Relaxed surfaces of Zr3TiN4 (R-3m)

Miller indices refer to the conventional cell with roughly a = 3.2 Å, c = 31.3 Å. A slab's termination, or an adsorbate's site, needn't be the most stable one. Unless it was free, the lattice is the bulk crystal's, which may come from another functional.

A (01-18) slab (16 N, 4 Ti and 12 Zr atoms), relaxed in RPBE:
32
Lattice="3.2134 0 0 0 12.827 0 0 0 21.9429" pbc="T T F"
N 0 12.746 7.44
N 0 3.223 7.486
Zr 1.607 1.563 7.607
N 0 6.449 7.635
N 0 9.455 7.55
Zr 1.607 11.085 7.627
Zr 1.607 4.866 7.707
Ti 1.607 7.94 7.824
N 1.607 1.584 9.76
N 1.607 4.855 9.846
N 1.607 7.862 9.815
N 1.607 11.138 9.797
Zr 0 12.77 9.819
Zr 0 3.207 9.872
Ti 0 6.361 9.917
Zr 0 9.515 9.873
Ti 1.607 4.75 12.026
Zr 1.607 1.595 12.07
N 0 3.249 12.128
N 0 6.256 12.097
Zr 1.607 7.903 12.07
Zr 1.607 11.168 12.124
N 0 12.799 12.146
N 0 9.527 12.183
Ti 0 3.171 14.118
Zr 0 6.244 14.235
Zr 0 0.026 14.316
N 1.607 4.661 14.308
Zr 0 9.548 14.336
N 1.607 1.656 14.393
N 1.607 7.888 14.457
N 1.607 11.191 14.503

A (01-18) slab with N added as an adsorbate (33 N, 8 Ti and 24 Zr atoms), relaxed in RPBE with the first 32 atoms held:
65
Lattice="6.4268 0 0 0 12.827 0 0 0 21.9429" pbc="T T F"
N 0 3.223 6.236
N 3.213 3.223 6.236
N 0 12.746 6.19
N 3.213 12.746 6.19
N 0 9.455 6.3
N 3.213 9.455 6.3
Zr 1.607 1.563 6.357
Zr 4.82 1.563 6.357
N 0 6.449 6.385
N 3.213 6.449 6.385
Zr 1.607 11.085 6.377
Zr 4.82 11.085 6.377
Zr 1.607 4.866 6.457
Zr 4.82 4.866 6.457
Ti 1.607 7.94 6.574
Ti 4.82 7.94 6.574
N 1.607 1.584 8.51
N 4.82 1.584 8.51
N 1.607 11.138 8.547
N 4.82 11.138 8.547
Zr 0 3.207 8.622
Zr 3.213 3.207 8.622
N 1.607 4.855 8.596
N 4.82 4.855 8.596
N 1.607 7.862 8.565
N 4.82 7.862 8.565
Zr 0 9.515 8.623
Zr 3.213 9.515 8.623
Zr 0 12.77 8.569
Zr 3.213 12.77 8.569
Ti 0 6.361 8.667
Ti 3.213 6.361 8.667
Ti 1.607 4.745 10.74
Ti 4.82 4.744 10.742
Zr 1.607 1.597 10.783
Zr 4.82 1.593 10.789
N 0.007 6.262 10.846
N 3.207 6.262 10.846
Zr 1.607 7.949 10.847
Zr 4.82 7.944 10.838
N 3.222 3.247 10.866
N 6.418 3.247 10.866
Zr 1.607 11.103 10.885
Zr 4.82 11.106 10.872
N 0.009 12.778 10.913
N 3.205 12.778 10.913
N 0.008 9.525 11.019
N 3.205 9.525 11.019
Ti 0.008 3.164 12.837
Ti 3.205 3.164 12.837
Zr 0 0.06 13.049
Zr 3.214 0.06 13.049
N 1.607 4.629 13.036
N 4.82 4.635 13.037
Zr 0.001 6.201 12.972
Zr 3.213 6.201 12.972
N 4.82 7.687 13.002
N 4.82 11.393 13.025
N 1.607 1.659 13.116
N 4.82 1.651 13.116
N 1.607 7.836 13.251
N 1.607 11.231 13.263
Zr 3.333 9.523 13.474
Zr 6.307 9.523 13.474
N 4.82 9.53 14.815

A (01-18) slab with N added as an adsorbate (33 N, 8 Ti and 24 Zr atoms), relaxed in RPBE with the first 32 atoms held:
65
Lattice="6.4268 0 0 0 12.827 0 0 0 21.9429" pbc="T T F"
N 0 3.223 6.236
N 3.213 3.223 6.236
N 0 12.746 6.19
N 3.213 12.746 6.19
N 0 9.455 6.3
N 3.213 9.455 6.3
Zr 1.607 1.563 6.357
Zr 4.82 1.563 6.357
N 0 6.449 6.385
N 3.213 6.449 6.385
Zr 1.607 11.085 6.377
Zr 4.82 11.085 6.377
Zr 1.607 4.866 6.457
Zr 4.82 4.866 6.457
Ti 1.607 7.94 6.574
Ti 4.82 7.94 6.574
N 1.607 1.584 8.51
N 4.82 1.584 8.51
N 1.607 11.138 8.547
N 4.82 11.138 8.547
Zr 0 3.207 8.622
Zr 3.213 3.207 8.622
N 1.607 4.855 8.596
N 4.82 4.855 8.596
N 1.607 7.862 8.565
N 4.82 7.862 8.565
Zr 0 9.515 8.623
Zr 3.213 9.515 8.623
Zr 0 12.77 8.569
Zr 3.213 12.77 8.569
Ti 0 6.361 8.667
Ti 3.213 6.361 8.667
Zr 1.607 1.561 10.811
Zr 4.82 1.576 10.813
Ti 1.607 4.747 10.762
Ti 4.82 4.746 10.801
N 0.008 6.262 10.83
N 3.205 6.262 10.83
Zr 1.606 7.9 10.793
Zr 4.82 7.894 10.796
Zr 1.607 11.181 10.839
Zr 4.82 11.176 10.836
N 0 3.241 10.87
N 3.213 3.241 10.87
N 3.215 9.532 10.948
N 6.425 9.532 10.948
N 3.224 12.793 10.942
N 6.416 12.793 10.942
Ti 3.277 3.268 12.843
Ti 6.363 3.268 12.843
N 1.606 4.677 13.031
Zr 3.216 6.262 12.971
Zr 6.423 6.263 12.971
N 4.82 1.649 13.109
N 1.606 1.746 13.104
N 4.82 4.677 13.084
Zr 3.214 9.519 13.072
Zr 6.425 9.52 13.072
N 1.606 11.092 13.148
Zr 0.021 0.002 13.173
Zr 3.191 0.003 13.173
N 1.606 7.896 13.187
N 4.819 7.902 13.213
N 4.819 11.191 13.233
N 1.606 0.941 14.307

A (01-18) slab (32 N, 8 Ti and 24 Zr atoms), relaxed in RPBE with the first 32 atoms held:
64
Lattice="6.4268 0 0 0 12.827 0 0 0 21.9429" pbc="T T F"
N 0 3.223 6.236
N 3.213 3.223 6.236
N 0 12.746 6.19
N 3.213 12.746 6.19
N 0 9.455 6.3
N 3.213 9.455 6.3
Zr 1.607 1.563 6.357
Zr 4.82 1.563 6.357
N 0 6.449 6.385
N 3.213 6.449 6.385
Zr 1.607 11.085 6.377
Zr 4.82 11.085 6.377
Zr 1.607 4.866 6.457
Zr 4.82 4.866 6.457
Ti 1.607 7.94 6.574
Ti 4.82 7.94 6.574
N 1.607 1.584 8.51
N 4.82 1.584 8.51
N 1.607 11.138 8.547
N 4.82 11.138 8.547
Zr 0 3.207 8.622
Zr 3.213 3.207 8.622
N 1.607 4.855 8.596
N 4.82 4.855 8.596
N 1.607 7.862 8.565
N 4.82 7.862 8.565
Zr 0 9.515 8.623
Zr 3.213 9.515 8.623
Zr 0 12.77 8.569
Zr 3.213 12.77 8.569
Ti 0 6.361 8.667
Ti 3.213 6.361 8.667
Zr 1.607 1.596 10.814
Zr 4.82 1.596 10.815
Ti 1.607 4.748 10.77
Ti 4.82 4.748 10.772
N 0 6.253 10.843
N 3.213 6.253 10.843
Zr 1.607 7.9 10.813
Zr 4.82 7.9 10.813
N 0 3.249 10.875
N 3.213 3.249 10.875
N 0 9.524 10.937
N 3.213 9.524 10.937
Zr 1.607 11.164 10.864
Zr 4.82 11.163 10.864
N 0 12.797 10.899
N 3.213 12.797 10.899
Ti 3.214 3.176 12.861
Ti 6.426 3.176 12.861
Zr 0 6.241 12.979
Zr 3.214 6.241 12.979
Zr -0.001 0.022 13.059
Zr 3.214 0.022 13.059
N 1.607 1.646 13.133
N 4.82 1.647 13.134
N 1.607 4.656 13.053
N 4.82 4.656 13.055
Zr 0 9.539 13.082
Zr 3.213 9.539 13.082
N 1.607 7.885 13.202
N 4.82 7.885 13.2
N 1.607 11.192 13.241
N 4.82 11.191 13.239
